Relaxed structures from a DFT study of the L12 Al3Sc(111) / 3.5 O atoms per nm² / L12 Al3Sc(111) junction

They can include metastable forms and reference structures, such as a clean host or a free molecule. Learned potentials proposed many of the starting structures, and made any amorphous part.

One of the parted halves (54 Al, 3 O and 18 Sc atoms), relaxed in r2SCAN with the first 24 atoms held:
75
Lattice="10.0101 0 0 -5.005 8.669 0 0 0 35" pbc="T T F"
Sc -0.002 0.048 25.594
Al 5.003 0.048 25.594
Al 2.5 1.493 25.594
Al 7.505 1.493 25.594
Al -0.002 2.938 25.594
Sc 5.003 2.938 25.594
Al -2.505 4.382 25.594
Al 2.5 4.382 25.594
Sc -0.002 5.827 25.594
Al 5.003 5.827 25.594
Al -2.505 7.272 25.594
Al 2.5 7.272 25.594
Al 1.666 0.048 27.953
Sc 6.671 0.048 27.953
Al -0.837 1.493 27.953
Al 4.168 1.493 27.953
Sc 1.666 2.938 27.953
Al 6.671 2.938 27.953
Al -0.837 4.382 27.953
Al 4.168 4.382 27.953
Sc -3.339 5.827 27.953
Al 1.666 5.827 27.953
Al -0.837 7.272 27.953
Al 4.168 7.272 27.953
O 2.446 1.588 15.198
O 0.108 2.94 15.199
O 2.446 4.293 15.2
Al 0.784 1.411 15.854
Al 3.428 2.939 15.858
Al 0.784 4.466 15.858
Al 8.248 0.025 16.024
Al 5.909 1.427 16.022
Al 5.909 4.452 16.022
Al -1.762 5.856 16.026
Al 5.864 7.176 16.026
Al 0.857 7.373 16.028
Sc 3.329 0.064 16.182
Sc -1.654 2.939 16.182
Sc 3.33 5.817 16.182
Sc 0.018 0.084 18.39
Sc 4.961 2.939 18.387
Sc 0.019 5.794 18.392
Al 5.051 0.042 18.49
Al 2.49 1.51 18.541
Al 7.475 1.457 18.488
Al 0.017 2.939 18.541
Al -2.534 4.421 18.489
Al 2.49 4.368 18.541
Al 5.052 5.836 18.488
Al -2.519 7.229 18.489
Al 2.485 7.319 18.489
Al 1.667 0.047 20.84
Al -0.836 1.49 20.84
Al 4.173 1.495 20.839
Al 6.668 2.938 20.821
Al -0.836 4.387 20.84
Al 4.172 4.383 20.838
Al 1.667 5.83 20.84
Al -0.832 7.268 20.823
Al 4.174 7.278 20.823
Sc 6.671 0.049 20.888
Sc 1.667 2.938 20.889
Sc -3.339 5.828 20.888
Sc 3.338 0.046 23.21
Al 8.345 0.05 23.226
Al 0.829 1.486 23.225
Al 5.833 1.498 23.226
Sc -1.672 2.938 23.21
Al 3.342 2.938 23.225
Al 0.829 4.39 23.225
Al 5.833 4.378 23.226
Al -1.665 5.826 23.226
Sc 3.338 5.83 23.21
Al -4.174 7.279 23.226
Al 0.831 7.266 23.226

One of the parted halves (45 Al, 3 O and 15 Sc atoms), relaxed in r2SCAN with the first 24 atoms held:
63
Lattice="10.0101 0 0 -5.005 8.669 0 0 0 35" pbc="T T F"
Al 1.668 0 6.5
Sc 6.673 0 6.5
Al -0.834 1.445 6.5
Al 4.171 1.445 6.5
Sc 1.668 2.89 6.5
Al 6.673 2.89 6.5
Al -0.834 4.335 6.5
Al 4.171 4.335 6.5
Sc -3.337 5.779 6.5
Al 1.668 5.779 6.5
Al -0.834 7.224 6.5
Al 4.171 7.224 6.5
Sc 3.337 0 8.859
Al 8.342 0 8.859
Al 0.834 1.445 8.859
Al 5.839 1.445 8.859
Sc -1.668 2.89 8.859
Al 3.337 2.89 8.859
Al 0.834 4.335 8.859
Al 5.839 4.335 8.859
Al -1.668 5.779 8.859
Sc 3.337 5.779 8.859
Al -4.171 7.224 8.859
Al 0.834 7.224 8.859
Sc 0.006 0.006 11.246
Al 5 0.006 11.225
Al 2.504 1.443 11.241
Al 7.516 1.458 11.229
Al -0.001 2.894 11.226
Sc 5.007 2.891 11.247
Al 2.5 4.34 11.221
Al 7.509 4.331 11.225
Sc -0.003 5.795 11.246
Al 5.013 5.781 11.227
Al -2.499 7.233 11.23
Al 2.507 7.225 11.219
Al 4.177 1.457 13.621
Sc 1.669 2.924 13.586
Al -0.844 4.326 13.552
Al 4.175 4.326 13.61
Al 1.645 5.797 13.608
Sc 6.675 5.773 13.589
Al 4.192 7.246 13.581
Sc 1.685 8.665 13.551
Al 1.659 0.003 13.662
Al -0.826 1.433 13.658
Al 6.656 2.869 13.655
Al -0.825 7.205 13.679
Al 0.864 1.436 15.891
Al 5.76 4.33 15.894
Sc 3.347 5.838 15.888
Al 0.887 7.259 15.945
Sc -1.654 8.668 16.04
Sc -1.663 2.925 16.084
Al 3.382 2.935 16.132
Al 0.938 4.446 16.139
Al -1.66 5.849 16.144
Al 8.398 0 16.174
Al 5.816 1.472 16.158
Al 5.778 7.294 16.186
O -0.709 4.531 16.92
O 7.451 1.342 16.976
O -2.608 7.118 16.996

One of the parted halves (45 Al and 15 Sc atoms), relaxed in r2SCAN with the first 24 atoms held:
60
Lattice="10.0101 0 0 -5.005 8.669 0 0 0 35" pbc="T T F"
Sc -0.002 0.048 25.594
Al 5.003 0.048 25.594
Al 2.5 1.493 25.594
Al 7.505 1.493 25.594
Al -0.002 2.938 25.594
Sc 5.003 2.938 25.594
Al -2.505 4.382 25.594
Al 2.5 4.382 25.594
Sc -0.002 5.827 25.594
Al 5.003 5.827 25.594
Al -2.505 7.272 25.594
Al 2.5 7.272 25.594
Al 1.666 0.048 27.953
Sc 6.671 0.048 27.953
Al -0.837 1.493 27.953
Al 4.168 1.493 27.953
Sc 1.666 2.938 27.953
Al 6.671 2.938 27.953
Al -0.837 4.382 27.953
Al 4.168 4.382 27.953
Sc -3.339 5.827 27.953
Al 1.666 5.827 27.953
Al -0.837 7.272 27.953
Al 4.168 7.272 27.953
Al 4.976 0.047 18.379
Al 2.518 1.467 18.377
Al 7.524 1.519 18.377
Al -0.029 2.937 18.373
Al -2.487 4.357 18.375
Al 2.519 4.407 18.377
Al 4.976 5.827 18.374
Al 2.518 7.246 18.378
Al -2.486 7.297 18.379
Sc 0.001 0.047 18.533
Sc 5.006 2.937 18.533
Sc 0.002 5.829 18.532
Al 1.692 0.047 20.823
Al -0.848 1.514 20.821
Al 4.157 1.471 20.822
Al 6.697 2.937 20.823
Al -0.849 4.361 20.821
Al 4.155 4.404 20.821
Al 1.691 5.827 20.824
Al 4.156 7.25 20.822
Al -0.849 7.293 20.822
Sc 6.671 0.048 20.884
Sc 1.665 2.937 20.883
Sc -3.34 5.827 20.883
Sc 3.335 0.048 23.211
Al 8.344 0.048 23.223
Al 0.829 1.489 23.223
Al 5.834 1.497 23.223
Sc -1.67 2.938 23.21
Al 3.339 2.938 23.223
Al 0.83 4.386 23.224
Al 5.834 4.378 23.223
Al -1.666 5.828 23.223
Sc 3.335 5.827 23.211
Al -4.176 7.277 23.223
Al 0.83 7.268 23.224

One of the parted halves (45 Al, 2 O and 15 Sc atoms), relaxed in r2SCAN with the first 24 atoms held:
62
Lattice="10.0101 0 0 -5.005 8.669 0 0 0 35" pbc="T T F"
Al 1.668 0 6.5
Sc 6.673 0 6.5
Al -0.834 1.445 6.5
Al 4.171 1.445 6.5
Sc 1.668 2.89 6.5
Al 6.673 2.89 6.5
Al -0.834 4.335 6.5
Al 4.171 4.335 6.5
Sc -3.337 5.779 6.5
Al 1.668 5.779 6.5
Al -0.834 7.224 6.5
Al 4.171 7.224 6.5
Sc 3.337 0 8.859
Al 8.342 0 8.859
Al 0.834 1.445 8.859
Al 5.839 1.445 8.859
Sc -1.668 2.89 8.859
Al 3.337 2.89 8.859
Al 0.834 4.335 8.859
Al 5.839 4.335 8.859
Al -1.668 5.779 8.859
Sc 3.337 5.779 8.859
Al -4.171 7.224 8.859
Al 0.834 7.224 8.859
Sc 0.007 0.002 11.226
Al 5.001 0.003 11.242
Al 7.514 1.451 11.245
Al -0.002 2.894 11.237
Sc 5 2.883 11.227
Al 2.501 4.339 11.237
Al 7.502 4.33 11.228
Sc -0.005 5.789 11.22
Al 4.996 5.777 11.245
Al -2.502 7.23 11.242
Al 2.511 7.227 11.228
Al 2.496 1.456 11.252
Al -0.849 4.343 13.537
Al 1.669 5.797 13.536
Al 1.642 0.001 13.629
Al -0.816 1.431 13.607
Al 4.184 1.468 13.631
Al 6.629 2.878 13.601
Al 4.176 4.313 13.605
Sc 6.678 5.762 13.624
Al -0.809 7.183 13.644
Al 4.205 7.256 13.601
Sc 1.683 8.657 13.627
Sc 1.642 2.939 13.681
Sc 3.326 0.017 15.918
Sc -1.688 2.963 15.926
Sc 3.28 5.832 15.925
Al 8.426 0.072 16.011
Al 5.733 4.298 16.007
Al 0.811 1.382 16.055
Al 3.4 2.879 16.055
Al -4.196 7.275 16.145
Al 5.808 1.493 16.151
Al 0.827 4.347 16.185
Al -1.757 5.924 16.177
Al 0.755 7.374 16.177
O -0.829 4.532 16.873
O 1.494 5.874 16.876

One of the parted halves (45 Al, 1 O and 15 Sc atoms), relaxed in r2SCAN with the first 24 atoms held:
61
Lattice="10.0101 0 0 -5.005 8.669 0 0 0 35" pbc="T T F"
Sc -0.002 0.048 25.594
Al 5.003 0.048 25.594
Al 2.5 1.493 25.594
Al 7.505 1.493 25.594
Al -0.002 2.938 25.594
Sc 5.003 2.938 25.594
Al -2.505 4.382 25.594
Al 2.5 4.382 25.594
Sc -0.002 5.827 25.594
Al 5.003 5.827 25.594
Al -2.505 7.272 25.594
Al 2.5 7.272 25.594
Al 1.666 0.048 27.953
Sc 6.671 0.048 27.953
Al -0.837 1.493 27.953
Al 4.168 1.493 27.953
Sc 1.666 2.938 27.953
Al 6.671 2.938 27.953
Al -0.837 4.382 27.953
Al 4.168 4.382 27.953
Sc -3.339 5.827 27.953
Al 1.666 5.827 27.953
Al -0.837 7.272 27.953
Al 4.168 7.272 27.953
O -1.842 5.828 17.498
Al 7.489 4.338 18.299
Al -2.523 7.32 18.298
Al 5.041 0.093 18.424
Al 2.55 1.434 18.359
Al 7.555 1.554 18.357
Al 0.035 2.895 18.425
Al 2.523 4.387 18.364
Sc -0.03 5.828 18.413
Al 4.915 5.829 18.447
Al 2.523 7.27 18.363
Sc 0.015 0.035 18.557
Sc 5.02 2.953 18.557
Al -0.833 1.523 20.83
Al 4.172 1.464 20.83
Al -0.848 4.372 20.772
Al 4.143 4.399 20.834
Al 1.682 5.828 20.799
Al -0.848 7.285 20.772
Al 4.143 7.257 20.834
Al 1.688 0.037 20.854
Sc 6.69 0.075 20.889
Sc 1.685 2.912 20.889
Al 6.693 2.95 20.853
Sc -3.366 5.828 20.887
Sc 3.341 0.041 23.203
Al 8.344 0.051 23.23
Al 0.832 1.49 23.228
Al 5.837 1.496 23.228
Sc -1.665 2.945 23.203
Al 3.339 2.935 23.23
Al 0.832 4.39 23.22
Al 5.836 4.383 23.233
Al -1.657 5.828 23.215
Sc 3.336 5.828 23.208
Al -4.174 7.272 23.233
Al 0.832 7.266 23.219
